Relaxed point defects in Cu3NbS4 (P-43m)

Each is one defect in a periodic cell, named by the atoms that it adds and removes. Nearby atoms may have rearranged, and its site needn't be the most stable one. Unless it was free, the lattice is the bulk crystal's, which may come from another functional.

One S vacancy (Cu18Nb6S23, charge +2), relaxed in r2SCAN:
47
Lattice="-5.4849 -5.4849 5.4849 -5.4849 5.4849 5.4849 -5.4849 0 -10.9698" pbc="T T T"
Cu -8.19 -0.015 -8.259
S -9.539 -1.395 -6.908
S -6.877 1.448 -6.88
Cu -7.905 -2.411 -5.666
Cu -8.258 2.771 -5.506
S -9.593 1.377 -4.118
S -6.901 -1.429 -3.988
Nb -8.298 -2.847 -2.808
Cu -8.244 -0.055 -2.752
Cu -2.743 -0.003 -2.768
Nb -8.241 2.679 -2.772
Cu -10.977 2.764 -2.795
Cu -5.517 -2.725 -2.719
Cu -5.49 2.707 -2.723
Cu -11.142 -2.374 -2.426
S -6.875 -3.994 -1.391
S -9.458 -1.429 -1.392
S -4.092 -1.404 -1.414
S -6.905 1.35 -1.421
S -12.356 1.432 -1.414
S -9.541 4.07 -1.415
Cu -8.178 -2.721 -0.011
Cu -8.219 2.719 -0.024
S -9.564 -4.074 1.384
S -12.357 -1.421 1.42
S -6.872 -1.398 1.413
S -9.601 1.409 1.385
S -4.09 1.362 1.379
S -6.888 4.056 1.384
Cu -5.491 -2.779 2.735
Nb -8.226 -2.745 2.74
Cu -8.267 -0.003 2.727
Nb -8.243 2.735 2.722
Cu -5.513 2.69 2.716
Nb -2.792 2.724 2.717
Cu -13.369 -0.174 3.063
S -6.893 -4.097 4.075
S -9.577 -1.426 4.089
S -6.92 1.379 4.058
S -4.134 4.057 4.064
Cu -8.236 -2.773 5.475
Cu -8.27 2.705 5.453
S -6.906 4.055 6.826
S -6.909 -1.383 6.899
S -9.601 1.365 6.875
Nb -8.245 2.719 8.166
Cu -8.269 -0.013 8.253

One S vacancy (Cu18Nb6S23, charge -2), relaxed in r2SCAN:
47
Lattice="-5.4849 -5.4849 5.4849 -5.4849 5.4849 5.4849 -5.4849 0 -10.9698" pbc="T T T"
S -9.515 4.036 -6.915
S -9.586 -1.492 -6.826
S -6.953 1.262 -6.839
Cu -8.368 -2.846 -5.463
Cu -8.231 2.684 -5.474
S -6.71 -1.191 -4.076
S -12.346 4.041 -4.061
S -9.546 1.41 -4.015
Nb -8.167 -2.647 -2.895
Nb -13.613 -2.783 -2.751
Cu -2.72 0.024 -2.751
Cu -5.457 -2.586 -2.716
Cu -8.092 0.077 -2.682
Cu -11 2.635 -2.668
Nb -8.242 2.849 -2.729
Cu -10.636 -3.446 -2.431
S -6.88 -4.062 -1.541
S -9.563 -1.377 -1.517
S -4.003 -1.382 -1.373
S -6.856 1.531 -1.387
S -12.49 1.374 -1.303
S -9.688 4.03 -1.334
Cu -8.24 -2.744 -0.108
Cu -8.226 2.786 0.012
S -9.553 -4.068 1.35
S -12.4 -1.41 1.333
S -6.88 -1.405 1.341
S -4.05 1.398 1.391
S -9.552 1.46 1.414
S -6.848 4.106 1.404
Cu -10.978 -2.713 2.637
Nb -8.223 -2.729 2.683
Cu -5.484 -2.722 2.695
Cu -8.207 0.013 2.694
Cu -5.422 2.734 2.723
Nb -8.183 2.761 2.743
Cu -2.803 -0.047 2.751
Cu -14.366 0.333 3.056
S -6.883 -4.048 4.047
S -9.568 -1.391 4.021
S -6.844 1.39 4.055
Cu -8.25 -2.686 5.46
Cu -8.167 2.724 5.467
S -6.896 -1.419 6.834
S -9.569 1.383 6.836
Cu -8.211 -0.043 8.168
Nb -8.242 2.707 8.216

One S vacancy (Cu18Nb6S23, charge -1, atomic moments summing to 0.7 μB), relaxed in r2SCAN:
47
Lattice="-5.4849 -5.4849 5.4849 -5.4849 5.4849 5.4849 -5.4849 0 -10.9698" pbc="T T T"
S -9.572 -1.475 -6.868
S -6.945 1.261 -6.836
Cu -8.052 -2.605 -5.545
Cu -8.196 2.728 -5.485
S -12.338 -1.454 -4.102
S -6.801 -1.292 -4.136
S -9.546 1.435 -4.062
Nb -8.186 -2.658 -2.769
Cu -5.46 -2.676 -2.771
Cu -2.732 0.012 -2.759
Nb -13.622 -2.793 -2.746
Cu -8.162 0.084 -2.737
Cu -10.993 2.682 -2.72
Nb -8.247 2.846 -2.74
Cu -10.662 -3.407 -2.452
S -6.896 -4.043 -1.452
S -9.576 -1.373 -1.453
S -14.997 -1.445 -1.434
S -4.049 -1.403 -1.411
S -12.402 1.366 -1.39
S -6.885 1.497 -1.415
S -9.685 4.047 -1.353
Cu -8.246 -2.704 -0.025
Cu -8.244 2.772 0.001
S -9.568 -4.057 1.378
S -12.416 -1.357 1.369
S -6.868 -1.414 1.398
S -9.553 1.425 1.404
S -4.048 1.396 1.39
S -6.86 4.088 1.393
Cu -5.493 -2.78 2.731
Cu -10.988 -2.689 2.671
Nb -8.231 -2.735 2.727
Cu -2.791 -0.059 2.743
Cu -8.202 0.01 2.725
Nb -8.193 2.748 2.734
Cu -5.429 2.733 2.718
Cu -14.348 0.314 2.986
S -6.906 -4.08 4.081
S -9.57 -1.383 4.052
S -6.851 1.399 4.067
Cu -8.235 -2.69 5.48
Cu -8.216 2.719 5.464
S -9.581 1.363 6.847
S -6.899 4.037 6.887
Cu -8.208 -0.052 8.164
Nb -8.246 2.686 8.209

One Cu vacancy (Cu17Nb6S24, charge -1), loosely relaxed in r2SCAN:
47
Lattice="-5.4849 -5.4849 5.4849 -5.4849 5.4849 5.4849 -5.4849 0 -10.9698" pbc="T T T"
Cu -8.267 -0.007 -8.172
S -9.573 -1.442 -6.852
S -6.935 1.332 -6.848
Cu -8.198 -2.811 -5.48
Cu -8.245 2.658 -5.492
S -9.515 -4.147 -4.134
S -6.922 -1.43 -4.075
S -9.57 1.378 -4.043
Nb -8.213 2.737 -2.751
Nb -13.604 -2.753 -2.747
Nb -8.327 -2.752 -2.747
Cu -5.525 -2.741 -2.742
Cu -8.194 -0.007 -2.682
Cu -2.738 0.014 -2.739
Cu -10.965 2.748 -2.745
S -6.918 -4.077 -1.422
S -15.005 -1.434 -1.409
S -4.097 -1.397 -1.413
S -12.363 1.387 -1.438
S -6.855 1.431 -1.393
S -9.547 4.09 -1.422
S -9.505 -1.362 -1.348
Cu -8.194 -2.697 -0.003
Cu -8.213 2.774 -0.001
S -9.543 -4.078 1.383
S -12.36 -1.451 1.358
S -6.867 -1.391 1.432
S -1.418 -1.396 1.413
S -9.564 1.43 1.401
S -4.054 1.416 1.413
S -6.867 4.089 1.416
Cu -10.958 -2.749 2.706
Nb -8.224 -2.737 2.741
Nb -2.749 -2.747 2.746
Cu -13.673 -0.007 2.666
Cu -8.225 0.023 2.748
Cu -5.439 2.744 2.749
Nb -8.224 2.76 2.743
Cu -5.494 -2.739 2.778
S -6.907 -4.073 4.103
S -9.588 -1.397 4.052
S -6.889 1.431 4.091
Cu -8.259 -2.686 5.488
Cu -8.248 2.772 5.489
S -6.942 -1.356 6.83
S -9.599 1.428 6.885
Cu -8.252 -0.009 8.174

One Nb vacancy (Cu18Nb5S24, charge -5), loosely relaxed in r2SCAN:
47
Lattice="-5.4849 -5.4849 5.4849 -5.4849 5.4849 5.4849 -5.4849 0 -10.9698" pbc="T T T"
S -6.91 -1.406 -9.461
Nb -8.234 -2.734 -8.071
S -6.955 1.376 -6.898
Cu -8.223 2.721 -5.506
Cu -8.212 -2.78 -4.628
S -9.751 -4.319 -4.294
S -6.681 -1.254 -4.248
S -9.572 1.452 -4.097
S -4.119 1.321 -4.041
Cu -10.11 -2.798 -2.75
Nb -13.62 -2.728 -2.8
Cu -5.486 2.684 -2.779
Cu -6.341 -2.794 -2.719
Cu -8.231 -0.871 -2.739
Cu -2.773 0.019 -2.669
Cu -10.966 2.679 -2.718
Nb -8.223 2.756 -2.746
S -14.995 -1.402 -1.453
S -12.342 1.32 -1.452
S -6.872 1.454 -1.393
S -9.582 4.007 -1.377
S -4.032 -1.361 -1.296
S -9.777 -1.253 -1.224
Cu -8.243 -2.784 -0.852
Cu -8.212 2.726 0.014
S -12.357 -1.465 1.373
S -6.82 -1.323 1.383
S -9.494 1.395 1.416
S -4.09 1.452 1.378
S -6.922 4.09 1.451
Nb -8.218 -2.73 2.568
Cu -5.487 -2.598 2.747
Cu -8.135 0.024 2.709
Cu -13.711 0.752 2.742
Cu -5.476 2.783 2.744
Cu -2.833 0.016 2.775
Nb -8.296 2.763 2.792
S -6.896 -4.006 4.021
S -9.547 -1.403 3.961
S -4.134 -1.341 4.112
S -6.876 1.452 4.11
S -12.192 1.164 4.303
Cu -8.263 -2.684 5.392
Cu -8.21 2.798 5.57
S -6.948 -1.351 6.759
S -9.572 1.477 6.944
Cu -8.204 0.013 8.141

One Nb vacancy (Cu18Nb5S24, charge -4, atomic moments summing to 0.9 μB), loosely relaxed in r2SCAN:
47
Lattice="-5.4849 -5.4849 5.4849 -5.4849 5.4849 5.4849 -5.4849 0 -10.9698" pbc="T T T"
S -6.924 -1.338 -9.432
Nb -8.227 -2.703 -8.074
S -6.963 1.423 -6.877
S -9.618 -1.372 -6.789
Cu -8.257 2.776 -5.511
Cu -8.326 -2.738 -4.913
S -9.693 -4.386 -4.29
S -6.721 -1.346 -4.26
S -4.111 1.36 -4.052
S -9.615 1.523 -4.108
Cu -6.669 -3.052 -2.884
Nb -13.636 -2.698 -2.796
Cu -8.211 -0.99 -2.719
Cu -2.747 0.05 -2.659
Cu -10.969 2.772 -2.713
Nb -8.227 2.767 -2.75
Cu -9.775 -3.041 -2.593
S -12.331 1.369 -1.442
S -6.846 1.513 -1.391
S -9.549 4.09 -1.393
S -3.999 -1.317 -1.289
S -9.719 -1.355 -1.199
Cu -8.13 -2.773 -0.534
Cu -8.193 2.777 0.015
S -6.83 -1.364 1.301
S -12.391 -1.391 1.383
S -9.491 1.429 1.385
S -4.092 1.464 1.387
S -6.916 4.122 1.457
Nb -8.22 -2.704 2.577
Cu -8.127 0.049 2.637
Cu -10.97 -2.73 2.695
Cu -5.484 -2.587 2.738
Cu -13.718 0.256 2.737
Cu -5.484 2.789 2.738
Cu -2.85 0.049 2.84
Nb -8.296 2.792 2.785
S -9.537 -1.35 3.933
S -6.899 -3.958 4.033
S -6.883 1.466 4.093
S -12.247 1.077 4.288
Cu -8.29 -2.634 5.401
Cu -8.178 2.855 5.565
S -6.975 -1.315 6.765
S -9.552 1.52 6.935
Cu -8.214 0.048 8.151
S -9.532 -1.37 9.503

One interstitial S atom (Cu18Nb6S25, charge -2), loosely relaxed in r2SCAN:
49
Lattice="-5.4849 -5.4849 5.4849 -5.4849 5.4849 5.4849 -5.4849 0 -10.9698" pbc="T T T"
S -6.928 1.372 -6.969
S -9.487 -1.399 -6.82
S -9.573 4.069 -6.844
Cu -7.934 -3.043 -5.52
Cu -8.247 2.513 -5.534
S -9.569 1.362 -4.062
S -9.992 -3.909 -3.968
S -6.906 -1.297 -4.022
Cu -10.926 2.795 -2.899
Nb -8.234 -2.797 -2.778
Nb -8.135 2.741 -2.815
Cu -8.263 -0.03 -2.667
Cu -2.636 0.031 -2.674
Cu -5.417 2.413 -2.709
Cu -11.03 -2.518 -2.618
S -12.274 1.362 -1.674
S -4.099 -1.341 -1.427
S -9.605 4.051 -1.435
S -9.633 -1.279 -1.326
S -6.926 1.367 -1.334
S -6.911 -3.837 -1.123
Cu -8.247 -2.498 0.026
Cu -8.152 2.828 -0.032
S -12.071 -2.026 1.166
S -1.436 -1.332 1.34
S -9.439 1.44 1.348
S -9.416 -4.129 1.413
S -12.55 0.841 1.401
S -4.139 1.434 1.381
S -6.826 4.123 1.433
S -6.867 -1.29 1.494
Cu -10.996 2.583 2.618
Nb -2.724 -2.701 2.717
Cu -14.157 -0.013 2.678
Cu -2.798 0.021 2.697
Nb -8.232 2.801 2.74
Nb -2.779 2.759 2.727
Nb -8.191 -2.71 2.759
Cu -5.459 -2.62 2.828
Cu -8.236 0.042 2.798
Cu -5.505 2.756 2.793
S -6.845 -4.01 4.141
S -9.626 -1.431 4.059
S -6.934 1.459 4.134
Cu -8.282 -2.69 5.483
Cu -8.305 2.84 5.475
S -6.983 -1.33 6.875
S -9.644 1.5 6.889
Cu -8.333 0.02 8.155

One interstitial S atom (Cu18Nb6S25, charge -1, atomic moments summing to 0.8 μB), loosely relaxed in r2SCAN:
49
Lattice="-5.4849 -5.4849 5.4849 -5.4849 5.4849 5.4849 -5.4849 0 -10.9698" pbc="T T T"
Cu -8.188 0.025 -8.252
S -6.869 1.421 -6.946
S -9.451 -1.392 -6.828
S -9.573 4.054 -6.837
Cu -8.201 -3.006 -5.499
Cu -8.156 2.609 -5.504
S -10.078 -3.779 -4.064
S -9.487 1.381 -4.064
S -6.904 -1.417 -4.032
Cu -10.915 2.754 -2.89
Nb -8.12 2.777 -2.781
Nb -8.184 -2.888 -2.747
Cu -8.207 -0.061 -2.681
Cu -2.56 0.04 -2.74
Cu -5.39 2.395 -2.672
Cu -5.465 -2.579 -2.634
Cu -11.04 -2.425 -2.608
S -12.297 1.381 -1.635
S -3.996 -1.281 -1.404
S -9.671 4.009 -1.395
S -9.525 -1.363 -1.345
S -6.934 1.353 -1.319
S -6.731 -3.849 -1.199
Cu -8.105 -2.552 0.016
Cu -8.233 2.757 -0.002
S -12.972 0.591 1.234
S -11.995 -1.914 1.259
S -1.4 -1.356 1.329
S -9.376 -4.124 1.387
S -4.08 1.408 1.398
S -9.584 1.481 1.445
S -6.815 4.066 1.386
S -6.858 -1.259 1.494
Cu -14.625 -0.131 2.454
Nb -2.707 -2.702 2.696
Nb -8.207 2.795 2.742
Nb -8.168 -2.703 2.751
Cu -5.441 -2.599 2.811
Cu -8.298 0.049 2.8
Cu -5.48 2.721 2.771
S -6.812 -3.998 4.116
S -9.608 -1.457 4.075
S -6.915 1.432 4.115
Cu -8.245 -2.704 5.487
Cu -8.26 2.807 5.471
S -7.009 -1.277 6.884
S -9.637 1.51 6.886
Nb -8.243 -2.714 8.22
Cu -8.367 0.038 8.199

One interstitial Cu atom (Cu19Nb6S24, charge +1), loosely relaxed in r2SCAN:
49
Lattice="-5.4849 -5.4849 5.4849 -5.4849 5.4849 5.4849 -5.4849 0 -10.9698" pbc="T T T"
Cu -8.228 -0.029 -8.209
S -9.542 -1.448 -6.866
S -6.894 1.412 -6.878
Cu -8.24 2.775 -5.507
Cu -8.184 -2.742 -5.445
S -9.595 -4.032 -4.061
S -6.897 -1.346 -4.064
S -9.558 1.462 -4.082
Cu -5.528 -2.756 -2.759
Nb -8.2 2.808 -2.774
Cu -10.987 -2.699 -2.708
Nb -8.243 -2.693 -2.725
Cu -2.765 -0.025 -2.734
Cu -8.25 0.057 -2.733
Nb -13.692 2.711 -2.722
Cu -10.946 2.794 -2.744
S -6.91 -4.039 -1.369
S -9.584 -1.359 -1.384
S -4.108 -1.443 -1.408
S -12.308 1.362 -1.378
S -6.893 1.461 -1.42
S -9.544 4.136 -1.437
Cu -8.25 -2.695 0.015
Cu -8.236 2.799 -0.027
Cu -11.845 0.906 0.881
S -12.31 -1.352 1.338
S -9.592 1.366 1.342
S -9.568 -4.074 1.403
S -6.865 -1.414 1.422
S -4.095 1.357 1.407
S -6.905 4.06 1.417
Cu -10.942 -2.722 2.747
Cu -13.683 0.074 2.711
Nb -8.258 2.716 2.731
Cu -5.512 2.695 2.736
Nb -2.763 2.718 2.733
Nb -8.208 -2.763 2.752
Cu -5.467 -2.777 2.763
Cu -8.229 -0.029 2.756
S -6.886 -4.122 4.088
S -9.552 -1.427 4.102
S -6.923 1.384 4.077
S -4.118 4.059 4.068
Cu -8.236 -2.793 5.489
Cu -8.256 2.719 5.493
S -6.912 -1.42 6.882
S -9.56 1.378 6.917
S -6.906 4.061 6.887
Cu -8.251 -0.034 8.24

One interstitial Nb atom (Cu18Nb7S24, charge +5), loosely relaxed in r2SCAN:
49
Lattice="-5.4849 -5.4849 5.4849 -5.4849 5.4849 5.4849 -5.4849 0 -10.9698" pbc="T T T"
Nb -8.205 -2.689 -8.246
S -6.916 1.466 -6.886
Cu -8.164 -2.642 -5.524
Cu -8.181 2.739 -5.437
S -9.6 -4.126 -4.122
S -6.883 -1.431 -4.054
S -9.551 1.396 -4.082
Cu -2.813 -0.057 -2.823
Nb -8.224 -2.759 -2.733
Cu -11.015 -2.638 -2.66
Cu -8.213 -0.033 -2.741
Cu -10.908 2.722 -2.705
Nb -8.193 2.707 -2.718
Cu -5.473 2.674 -2.71
S -6.889 -4.08 -1.406
S -9.536 -1.42 -1.39
S -4.124 -1.424 -1.439
S -6.879 1.341 -1.391
S -12.363 1.467 -1.425
S -9.54 4.049 -1.373
Cu -8.231 -2.761 0.001
Cu -8.236 2.652 -0.002
S -1.34 -1.339 1.341
S -9.571 -4.083 1.407
S -12.332 -1.423 1.433
S -6.921 -1.417 1.393
S -9.583 1.338 1.394
S -4.097 1.472 1.419
S -6.916 4.044 1.367
Nb -8.231 -2.763 2.731
Cu -5.437 -2.633 2.653
Cu -8.252 -0.037 2.747
Cu -10.984 2.675 2.712
Nb -8.261 2.704 2.712
Cu -5.545 2.72 2.706
Cu -13.64 -0.053 2.818
Cu -2.809 0.094 2.792
S -6.852 -4.135 4.111
S -9.578 -1.441 4.058
S -4.067 -1.37 4.065
S -6.908 1.393 4.082
Cu -8.278 2.738 5.431
Nb -5.489 -5.439 5.483
Cu -8.285 -2.645 5.52
S -6.897 -1.37 6.898
S -9.545 1.466 6.882
Nb -8.247 -2.686 8.238
Cu -8.169 0.092 8.161
S -9.631 -1.332 9.617

One interstitial Nb atom (Cu18Nb7S24, charge +3), loosely relaxed in r2SCAN:
49
Lattice="-5.4849 -5.4849 5.4849 -5.4849 5.4849 5.4849 -5.4849 0 -10.9698" pbc="T T T"
S -6.868 1.398 -6.886
Cu -8.408 -2.565 -5.525
Cu -8.218 2.755 -5.516
S -9.406 -4.143 -4.17
S -6.756 -1.601 -4.215
S -9.541 1.421 -4.094
S -12.34 4.021 -4.094
Cu -2.684 -0.017 -2.785
Cu -10.952 2.713 -2.752
Nb -8.203 2.768 -2.767
Nb -8.268 -2.654 -2.703
Cu -11.036 -2.591 -2.588
Cu -5.447 -2.552 -2.552
Cu -8.41 0.112 -2.573
S -3.97 -1.372 -1.355
S -12.363 1.351 -1.38
S -6.88 1.415 -1.437
S -9.598 4.012 -1.369
S -9.645 -1.321 -1.337
Cu -8.2 2.723 -0.017
Cu -8.387 -2.564 0.068
Nb -12.183 1.252 1.222
S -9.558 -4.079 1.381
S -12.326 -1.353 1.36
S -6.882 -1.403 1.393
S -9.592 1.364 1.385
S -4.057 1.352 1.359
S -6.87 4.029 1.378
Nb -8.195 -2.771 2.747
Cu -5.469 -2.786 2.694
Cu -10.935 -2.736 2.739
Cu -2.693 -0.023 2.691
Nb -8.195 2.725 2.744
Cu -5.477 2.666 2.692
Nb -2.747 2.702 2.709
Cu -8.235 -0.041 2.771
Cu -13.9 0.014 2.914
S -12.283 1.336 3.908
S -4.116 -1.367 3.977
S -6.876 1.356 4.046
S -6.843 -4.115 4.06
S -9.547 -1.441 4.098
S -4.104 4.031 4.053
Cu -8.19 -2.79 5.469
Cu -8.174 2.671 5.477
S -6.881 -1.419 6.881
S -9.541 1.369 6.871
Cu -8.262 -0.047 8.218
Nb -8.228 2.721 8.199

One interstitial Nb atom (Cu18Nb7S24, charge +4, atomic moments summing to 0.8 μB), loosely relaxed in r2SCAN:
49
Lattice="-5.4849 -5.4849 5.4849 -5.4849 5.4849 5.4849 -5.4849 0 -10.9698" pbc="T T T"
S -6.822 -1.353 -9.588
Nb -8.201 -2.696 -8.23
S -9.552 -1.372 -6.897
S -6.92 1.472 -6.887
Cu -8.184 -2.665 -5.509
Cu -8.197 2.75 -5.444
S -9.618 -4.105 -4.079
S -6.887 -1.437 -4.057
S -9.552 1.393 -4.083
Cu -2.813 -0.054 -2.826
Nb -8.231 -2.751 -2.721
Cu -11.016 -2.628 -2.659
Cu -8.21 -0.029 -2.747
Cu -10.915 2.705 -2.701
Nb -8.195 2.71 -2.722
Cu -5.471 2.675 -2.717
S -6.895 -4.076 -1.395
S -9.547 -1.397 -1.387
S -4.121 -1.425 -1.436
S -6.875 1.347 -1.393
S -12.369 1.446 -1.404
S -9.546 4.048 -1.377
Cu -8.232 -2.737 0.001
Cu -8.235 2.663 -0.003
S -9.566 -4.079 1.397
S -12.335 -1.422 1.431
S -6.911 -1.396 1.389
S -9.587 1.344 1.394
S -4.091 1.447 1.4
S -6.911 4.044 1.37
Nb -8.223 -2.755 2.719
Cu -5.437 -2.627 2.653
Cu -10.986 2.677 2.718
Nb -8.259 2.706 2.715
Cu -5.541 2.705 2.7
Cu -13.643 -0.051 2.822
Cu -8.255 -0.033 2.751
Cu -2.803 0.086 2.79
S -6.835 -4.116 4.071
S -9.57 -1.447 4.061
S -6.906 1.391 4.081
Cu -8.262 2.748 5.438
Nb -5.484 -5.449 5.485
Cu -8.266 -2.676 5.503
S -6.901 -1.372 6.89
S -9.54 1.47 6.882
Nb -8.254 -2.694 8.222
Cu -8.17 0.086 8.167
S -9.635 -1.349 9.577

One interstitial Nb atom (Cu18Nb7S24, charge +2, atomic moments summing to 2.5 μB), loosely relaxed in r2SCAN:
49
Lattice="-5.4849 -5.4849 5.4849 -5.4849 5.4849 5.4849 -5.4849 0 -10.9698" pbc="T T T"
S -6.893 1.414 -6.895
Cu -8.444 -2.646 -5.478
Cu -8.24 2.76 -5.517
S -9.645 -4.066 -4.071
S -6.855 -1.476 -4.129
S -9.531 1.42 -4.1
S -12.334 4.043 -4.081
Cu -2.691 -0.019 -2.776
Cu -10.937 2.717 -2.764
Nb -8.188 2.771 -2.773
Nb -8.297 -2.701 -2.73
Cu -11.025 -2.647 -2.687
Cu -8.274 0.065 -2.692
Nb -13.693 2.727 -2.744
Cu -5.588 -2.432 -2.411
S -6.893 -4.082 -1.436
S -9.587 -1.339 -1.38
S -12.34 1.342 -1.396
S -6.853 1.419 -1.444
S -9.576 4.018 -1.39
S -3.976 -1.356 -1.336
Cu -8.252 -2.679 0.013
Cu -8.169 2.729 -0.027
Nb -11.984 1.157 1.134
S -12.305 -1.386 1.337
S -9.473 1.289 1.304
S -9.545 -4.09 1.376
S -6.846 -1.428 1.389
S -4.085 1.361 1.372
S -6.885 4.028 1.401
Cu -10.923 -2.754 2.731
Nb -8.186 -2.775 2.733
Cu -5.461 -2.789 2.713
Cu -2.708 -0.015 2.699
Nb -8.255 2.717 2.737
Cu -5.512 2.68 2.718
Nb -2.773 2.72 2.715
Cu -8.18 -0.045 2.754
Cu -13.912 0.048 2.858
S -4.104 -1.386 4.003
S -6.849 -4.124 4.066
S -9.531 -1.44 4.077
S -6.9 1.378 4.06
S -4.125 4.049 4.064
Cu -8.209 -2.799 5.465
Cu -8.171 2.709 5.492
S -6.923 -1.405 6.872
S -9.536 1.388 6.883
Cu -8.279 -0.031 8.225

S in place of one Cu atom (Cu17Nb6S25, charge +1), relaxed in r2SCAN:
48
Lattice="-5.4849 -5.4849 5.4849 -5.4849 5.4849 5.4849 -5.4849 0 -10.9698" pbc="T T T"
S -6.877 -1.406 -9.52
Cu -8.257 -0.019 -8.097
S -9.541 -1.462 -6.808
S -9.507 3.987 -6.845
S -6.985 1.244 -6.715
Cu -8.13 -2.823 -5.471
Cu -8.317 2.584 -5.459
S -9.391 -4.185 -4.134
S -6.847 -1.446 -4.063
S -9.576 1.315 -3.987
S -11.355 -1.972 -3.501
Cu -5.475 2.703 -2.823
Nb -13.523 -2.788 -2.697
Nb -8.206 -2.78 -2.727
Cu -8.127 -0.039 -2.672
Cu -2.708 0.01 -2.728
Nb -13.707 2.732 -2.73
Cu -10.968 2.714 -2.706
Nb -8.206 2.692 -2.718
S -4.057 -1.397 -1.404
S -12.377 1.333 -1.436
S -6.812 1.403 -1.384
S -9.521 4.048 -1.379
S -9.371 -1.378 -1.301
Cu -8.113 -2.753 0.026
Cu -8.15 2.749 0.018
S -9.498 -4.089 1.379
S -12.394 -1.487 1.363
S -9.514 1.415 1.408
S -6.818 4.082 1.427
S -6.84 -1.383 1.466
S -4.026 1.365 1.5
Cu -13.667 -0.05 2.744
Cu -10.929 2.727 2.748
Nb -8.21 -2.733 2.751
Cu -5.487 -2.726 2.835
Cu -8.226 0.016 2.77
Cu -5.393 2.734 2.764
Nb -8.179 2.757 2.753
S -9.646 -1.412 4.024
S -6.919 -4.068 4.144
S -12.312 1.382 4.07
S -6.868 1.422 4.11
Cu -8.472 -2.814 5.447
Cu -8.225 2.774 5.503
S -7.426 -1.048 6.513
S -9.64 1.463 6.897
Cu -8.447 0.019 8.278

S in place of one Nb atom (Cu18Nb5S25, charge +1), loosely relaxed in r2SCAN:
48
Lattice="-5.4849 -5.4849 5.4849 -5.4849 5.4849 5.4849 -5.4849 0 -10.9698" pbc="T T T"
Nb -8.215 -2.727 -8.221
Cu -8.219 0.015 -8.193
S -6.824 1.426 -6.902
Cu -8.191 2.748 -5.507
Cu -8.208 -2.75 -5.386
S -9.581 -4.085 -4.171
S -6.841 -1.379 -4.188
S -12.325 -1.39 -4.095
S -9.566 1.428 -4.126
Nb -13.655 -2.729 -2.764
Cu -13.661 0.008 -2.754
Nb -8.227 2.728 -2.775
Cu -5.499 2.689 -2.769
Cu -10.954 2.767 -2.775
Cu -10.729 -2.762 -2.716
Cu -5.739 -2.689 -2.703
Cu -8.18 -0.281 -2.724
Cu -2.73 0.007 -2.73
S -8.192 -2.806 -2.34
S -4.126 -1.406 -1.403
S -6.921 1.344 -1.438
S -12.32 1.437 -1.422
S -9.538 4.101 -1.442
S -9.684 -1.279 -1.284
Cu -8.255 -2.748 -0.126
Cu -8.259 2.687 -0.019
S -9.573 -4.11 1.384
S -12.365 -1.403 1.411
S -6.904 -1.392 1.383
S -1.409 -1.382 1.404
S -9.629 1.407 1.396
S -4.053 1.422 1.403
S -6.922 4.038 1.391
Nb -8.236 -2.746 2.708
Cu -5.481 -2.706 2.719
Cu -8.293 -0.002 2.723
Cu -13.751 0.178 2.749
Nb -8.287 2.732 2.735
Cu -5.489 2.726 2.732
S -6.878 -4.053 4.059
S -9.595 -1.43 4.052
S -4.096 -1.406 4.076
S -6.925 1.408 4.064
S -12.26 1.27 4.23
Cu -8.209 -2.701 5.463
Cu -8.247 2.777 5.481
S -9.553 1.418 6.9
S -9.54 -1.406 9.527

S in place of one Nb atom (Cu18Nb5S25, charge -1), relaxed in r2SCAN:
48
Lattice="-5.4849 -5.4849 5.4849 -5.4849 5.4849 5.4849 -5.4849 0 -10.9698" pbc="T T T"
S -6.904 -1.4 -9.527
Nb -8.218 -2.729 -8.144
S -6.908 1.441 -6.953
S -9.537 -1.377 -6.814
Cu -8.275 2.685 -5.499
Cu -8.021 -2.562 -5.288
S -6.599 -1.146 -4.35
S -9.354 -3.914 -4.096
S -9.578 1.313 -4.124
Cu -11.084 -2.656 -2.86
Cu -5.686 -2.57 -2.92
Cu -8.04 -0.262 -2.921
Nb -8.204 2.573 -2.762
Cu -10.96 2.67 -2.791
Cu -13.736 0.023 -2.699
Cu -2.743 0.026 -2.7
Cu -5.464 2.676 -2.698
S -8.944 -3.543 -2.03
S -6.881 -3.922 -1.605
S -9.374 -1.456 -1.606
S -9.51 3.974 -1.457
S -4.136 -1.357 -1.394
S -6.846 1.312 -1.388
S -12.347 1.392 -1.385
Cu -8.191 2.668 0.004
Cu -8.122 -2.636 0.097
S -9.5 -4.044 1.413
S -12.337 -1.554 1.369
S -9.601 1.405 1.396
S -4.159 1.409 1.423
S -6.93 4.063 1.431
S -6.841 -1.346 1.474
Cu -13.629 -0.209 2.667
Cu -8.267 0.027 2.749
Nb -2.808 2.768 2.733
Nb -8.201 -2.711 2.781
Cu -5.466 -2.685 2.827
Cu -2.788 0.019 2.753
Cu -5.559 2.742 2.791
Nb -8.324 2.76 2.762
S -6.886 -4.062 4.136
S -9.599 -1.403 4.096
S -6.978 1.438 4.126
S -4.126 4.08 4.118
Cu -8.299 -2.753 5.502
Cu -8.299 2.824 5.53
S -6.981 -1.358 6.851
S -9.593 1.449 6.953
